Relaxed structures: P-62m SrP(10-10) on I4/mmm Rb2HgO2(001)

2 cells of SrP(10-10) on 6 of Rb2HgO2(001), with [1-210] along [010]; the film is strained by +1.7% and +1.5% in the plane and −1.1% along its normal. The learned potential PET-MAD placed the film on the substrate, for up to three pairs of terminations. DFT then relaxed up to 6 Å on each side of the interface, with the rest of the substrate held and the rest of the film rigid, and the same atoms of each slab alone.

The strained slab of P-62m SrP(10-10) alone (48 P and 48 Sr atoms), relaxed in r2SCAN+rVV10:
96
Lattice="8.1744 0 0 0 12.2615 0 0 0 38.4" pbc="T T F"
Sr 5.456 0.103 6.51
Sr 5.455 6.234 6.51
P 7.619 2.036 6.645
P 7.62 4.301 6.646
P 7.619 8.166 6.644
P 7.62 10.432 6.646
Sr 2.099 3.171 6.814
Sr 2.099 9.301 6.814
P 3.57 1.237 8.746
P 3.567 5.106 8.746
P 3.57 7.368 8.746
P 3.567 11.237 8.746
Sr 0.611 0.106 8.806
Sr 0.611 6.237 8.806
Sr 6.038 3.167 8.905
Sr 6.038 9.298 8.905
Sr 2.309 3.178 10.931
Sr 2.309 9.309 10.931
P 7.648 4.346 11.144
P 7.648 10.476 11.144
P 7.696 2.007 11.15
P 7.696 8.138 11.15
Sr 5.055 0.111 11.342
Sr 5.055 6.242 11.342
Sr 0.967 0.111 13.255
Sr 0.967 6.242 13.255
P 3.609 2.006 13.448
P 3.609 8.136 13.448
P 3.562 4.343 13.454
P 3.562 10.474 13.454
Sr 6.408 3.18 13.65
Sr 6.408 9.311 13.65
Sr 4.735 0.094 15.75
Sr 4.735 6.225 15.75
P 7.625 1.238 15.751
Sr 1.975 3.151 15.751
P 7.702 5.099 15.751
P 7.625 7.369 15.751
Sr 1.975 9.282 15.751
P 7.702 11.23 15.751
Sr 6.408 3.179 17.853
Sr 6.408 9.309 17.853
P 3.561 4.346 18.046
P 3.561 10.476 18.046
P 3.609 2.007 18.052
P 3.609 8.138 18.052
Sr 0.968 0.111 18.244
Sr 0.968 6.242 18.244
Sr 5.054 0.111 20.157
Sr 5.054 6.242 20.157
P 7.696 2.006 20.35
P 7.649 4.343 20.356
P 7.696 8.136 20.35
P 7.649 10.474 20.356
Sr 2.321 3.18 20.552
Sr 2.321 9.311 20.552
Sr 0.648 0.094 22.651
P 3.538 1.238 22.653
Sr 6.062 3.151 22.652
P 3.615 5.099 22.652
Sr 0.648 6.225 22.651
P 3.538 7.369 22.653
Sr 6.062 9.282 22.652
P 3.615 11.23 22.652
Sr 2.321 3.179 24.755
Sr 2.321 9.309 24.755
P 7.648 4.346 24.947
P 7.648 10.476 24.947
P 7.696 2.007 24.953
P 7.696 8.138 24.953
Sr 5.055 0.111 25.145
Sr 5.055 6.242 25.145
Sr 0.967 0.111 27.058
Sr 0.967 6.242 27.058
P 3.609 2.006 27.252
P 3.562 4.343 27.258
P 3.609 8.136 27.252
P 3.562 10.474 27.258
Sr 6.408 3.18 27.453
Sr 6.408 9.311 27.453
Sr 1.932 3.167 29.478
Sr 1.932 9.298 29.478
Sr 4.72 0.108 29.571
Sr 4.72 6.239 29.571
P 7.656 1.248 29.657
P 7.652 5.099 29.653
P 7.656 7.378 29.657
P 7.652 11.229 29.653
Sr 6.227 3.172 31.632
Sr 6.227 9.302 31.632
P 3.547 2.046 31.727
P 3.549 4.289 31.728
P 3.547 8.177 31.727
P 3.549 10.42 31.728
Sr 1.369 0.103 31.9
Sr 1.369 6.234 31.9
